Relaxed crystal structures

GdTaN2 (P63/mmc), relaxed in r2SCAN:
{"group": "P6_3/mmc", "cell": {"a": 3.184, "c": 11.229}, "sites": [["Gd", "2a", 0, 0, 0], ["Ta", "2c", "1/3", "2/3", 0.25], ["N", "4f", "1/3", "2/3", 0.6362]]}

ThTaN2 (Pnma), relaxed in r2SCAN:
{"group": "Pnma", "cell": {"a": 5.887, "b": 3.398, "c": 11.034}, "sites": [["Th", "4c", 0.0782, 0.25, 0.1432], ["Ta", "4c", 0.4298, 0.25, 0.9051], ["N", "4c", 0.1645, 0.25, 0.7511], ["N", "4c", 0.7535, 0.25, 1.0083]]}

ThNbN2 (Pnma), relaxed in r2SCAN:
{"group": "Pnma", "cell": {"a": 5.905, "b": 3.402, "c": 11.08}, "sites": [["Th", "4c", 0.0777, 0.25, 0.1442], ["Nb", "4c", 0.4305, 0.25, 0.9073], ["N", "4c", 0.1628, 0.25, 0.7512], ["N", "4c", 0.758, 0.25, 0.0068]]}

ThHfN2 (Pnma), relaxed in r2SCAN:
{"group": "Pnma", "cell": {"a": 5.918, "b": 3.45, "c": 11.39}, "sites": [["Th", "4c", 0.0821, 0.25, 0.1391], ["Hf", "4c", 0.4186, 0.25, 0.8939], ["N", "4c", 0.1613, 0.25, 0.7554], ["N", "4c", 0.7401, 0.25, 0.0064]]}

ZrTaN2 (Pnma), relaxed in r2SCAN:
{"group": "Pnma", "cell": {"a": 5.592, "b": 3.132, "c": 10.45}, "sites": [["Zr", "4c", 0.0902, 0.25, 0.1451], ["Ta", "4c", 0.4205, 0.25, 0.9017], ["N", "4c", 0.1544, 0.25, 0.7544], ["N", "4c", 0.7842, 0.25, 0.0022]]}

PaNbN2 (Pnma), relaxed in r2SCAN:
{"group": "Pnma", "cell": {"a": 5.726, "b": 3.297, "c": 10.989}, "sites": [["Pa", "4c", 0.0746, 0.25, 0.1465], ["Nb", "4c", 0.4285, 0.25, 0.9042], ["N", "4c", 0.1623, 0.25, 0.7555], ["N", "4c", 0.7679, 0.25, 0.0031]]}

PaZrN2 (Pnma), relaxed in r2SCAN:
{"group": "Pnma", "cell": {"a": 5.803, "b": 3.37, "c": 11.312}, "sites": [["Pa", "4c", 0.0812, 0.25, 0.141], ["Zr", "4c", 0.4161, 0.25, 0.8985], ["N", "4c", 0.1495, 0.25, 0.7581], ["N", "4c", 0.7703, 0.25, 0]]}

TaNbN2 (Imm2), relaxed in r2SCAN:
{"group": "Imm2", "cell": {"a": 2.917, "b": 2.892, "c": 20.521}, "sites": [["Nb", "2a", 0, 0, 0], ["Ta", "2b", 0, 0.5, 0.6248], ["Ta", "2a", 0, 0, 0.2496], ["Nb", "2b", 0, 0.5, 0.8747], ["N", "2a", 0, 0, 0.5421], ["N", "2b", 0, 0.5, 0.166], ["N", "2a", 0, 0, 0.7896], ["N", "2b", 0, 0.5, 0.4158]]}

TaNbN2 (Pmm2), no spin, relaxed in r2SCAN:
{"group": "Pmm2", "cell": {"a": 2.944, "b": 2.881, "c": 10.202}, "sites": [["Nb", "1a", 0, 0, 0], ["Ta", "1c", 0.5, 0, 0.2492], ["Ta", "1a", 0, 0, 0.4989], ["Nb", "1c", 0.5, 0, 0.7498], ["N", "1d", 0.5, 0.5, 0.0854], ["N", "1b", 0, 0.5, 0.3326], ["N", "1d", 0.5, 0.5, 0.5803], ["N", "1b", 0, 0.5, 0.833]]}

TaNbN2 (Imm2), relaxed in r2SCAN:
{"group": "Imm2", "cell": {"a": 2.932, "b": 2.886, "c": 51.131}, "sites": [["Nb", "2a", 0, 0, 0], ["Nb", "2b", 0, 0.5, 0.5503], ["Nb", "2a", 0, 0, 0.1004], ["Ta", "2b", 0, 0.5, 0.6502], ["Ta", "2a", 0, 0, 0.2], ["Ta", "2b", 0, 0.5, 0.7498], ["Ta", "2a", 0, 0, 0.2996], ["Ta", "2b", 0, 0.5, 0.8495], ["Nb", "2a", 0, 0, 0.3997], ["Nb", "2b", 0, 0.5, 0.9497], ["N", "2a", 0, 0, 0.5165], ["N", "2b", 0, 0.5, 0.0669], ["N", "2a", 0, 0, 0.6174], ["N", "2b", 0, 0.5, 0.1668], ["N", "2a", 0, 0, 0.7166], ["N", "2b", 0, 0.5, 0.2664], ["N", "2a", 0, 0, 0.8162], ["N", "2b", 0, 0.5, 0.3656], ["N", "2a", 0, 0, 0.9162], ["N", "2b", 0, 0.5, 0.4663]]}
